Relaxed structures from a DFT study of rutile TiO2 with 2 Ga for Ti and 1 O vacancy in 8 formula units; lowest arrangement found, (101) film clamped to the lattice of MoO2

They can include metastable forms, forms that only their symmetry keeps from distorting, and reference structures, such as a clean host or a free molecule. Many lattices were held, and may come from another functional. Learned potentials proposed many of the starting structures, and made any amorphous part.

A crystal, started in the rutile structure (2 Ga, 15 O and 6 Ti atoms), loosely relaxed in PBEsol while clamped as a (101) film:
23
Lattice="4.7124 4.9786 0.1695 4.5491 -4.7164 0.1511 -4.2125 -0.2406 -6.014" pbc="T T T"
O -0.972 -1.683 -5.858
O -1.051 2.98 -5.889
Ti 0.243 -0.251 -5.813
O -0.599 0.765 -4.433
Ti 2.748 2.285 -4.427
O 1.268 -0.947 -4.306
O 4.007 0.893 -4.265
O 1.273 3.834 -4.346
Ga 2.743 -2.336 -4.13
O 1.6 -3.35 -2.909
Ti 0.445 0.057 -2.885
O 1.674 1.515 -2.854
Ti 4.88 -0.097 -2.761
O 3.553 3.363 -2.836
O 3.51 -1.444 -2.668
Ti 2.677 2.555 -1.582
Ti 2.339 -2.55 -1.437
O 1.015 -0.958 -1.419
O 3.797 -3.879 -1.303
O 3.825 0.974 -1.314
O 5.667 -0.837 -1.22
O 6.095 1.705 0.186
Ga 4.441 4.643 0.157

A crystal, started in the rutile structure (2 Ga, 15 O and 6 Ti atoms), relaxed in PBEsol while clamped as a (101) film:
23
Lattice="4.7009 4.9663 0.1685 4.5376 -4.7287 0.1501 -4.178 -0.2037 -6.0111" pbc="T T T"
O -0.98 -1.636 -5.879
Ti 0.256 -0.141 -5.857
Ga 4.748 -0.276 -5.697
O -0.614 0.806 -4.463
Ti 2.639 2.312 -4.456
O 1.251 -0.926 -4.325
O 3.982 0.927 -4.266
O 1.276 3.892 -4.348
Ga 2.748 -2.304 -4.141
O 1.574 -3.336 -2.922
Ti 0.439 0.018 -2.905
O 1.644 1.544 -2.876
Ti 5.02 0.188 -2.791
O 3.531 3.428 -2.833
O 3.469 -1.429 -2.657
Ti 2.607 2.629 -1.613
Ti 2.5 -2.421 -1.432
O 0.986 -0.913 -1.416
O 3.769 -3.846 -1.293
O 5.632 -0.792 -1.258
O 3.8 1.015 -1.343
O 3.119 3.237 0.11
O 6.027 1.704 0.176

A crystal, started in the rutile structure (2 Ga, 15 O and 6 Ti atoms), relaxed in r2SCAN+rVV10 while clamped as a (101) film:
23
Lattice="4.6834 4.9603 0.1683 4.5288 -4.7366 0.15 -4.1322 -0.1916 -6.022" pbc="T T T"
O -0.936 -1.637 -5.891
Ti 0.312 -0.109 -5.861
O -1.017 3.041 -5.906
Ga 4.77 -0.271 -5.704
O -0.6 0.808 -4.478
Ti 2.645 2.32 -4.463
O 1.301 3.899 -4.365
O 1.275 -0.927 -4.328
O 3.994 0.922 -4.279
Ga 2.755 -2.311 -4.16
O 1.589 -3.335 -2.931
Ti 0.442 0.013 -2.901
O 1.645 1.542 -2.888
Ti 5.021 0.196 -2.8
O 3.534 3.422 -2.832
O 3.479 -1.447 -2.677
Ti 2.601 2.628 -1.609
Ti 2.52 -2.402 -1.43
O 1 -0.918 -1.415
O 3.793 1.007 -1.352
O 3.776 -3.854 -1.288
O 5.633 -0.799 -1.265
O 5.993 1.681 0.182

A crystal, started in the rutile structure (2 Ga, 15 O and 6 Ti atoms), relaxed in LDA while clamped as a (101) film:
23
Lattice="4.6484 4.9266 0.1594 4.4929 -4.7022 0.143 -4.0925 -0.1905 -5.9539" pbc="T T T"
O -0.921 -1.621 -5.822
Ti 0.341 -0.122 -5.806
O -0.999 3.011 -5.843
Ga 4.741 -0.274 -5.658
O -0.581 0.805 -4.422
Ti 2.636 2.324 -4.425
O 1.278 -0.918 -4.284
O 1.295 3.861 -4.317
O 3.961 0.912 -4.237
Ga 2.747 -2.291 -4.11
O 1.577 -3.313 -2.902
Ti 0.429 0.032 -2.878
O 1.639 1.537 -2.857
Ti 4.963 0.189 -2.775
O 3.517 3.406 -2.821
O 3.467 -1.419 -2.637
Ti 2.591 2.607 -1.604
Ti 2.471 -2.383 -1.423
O 0.994 -0.926 -1.405
O 3.774 1.006 -1.351
O 3.745 -3.83 -1.288
O 5.59 -0.795 -1.242
O 5.948 1.668 0.162
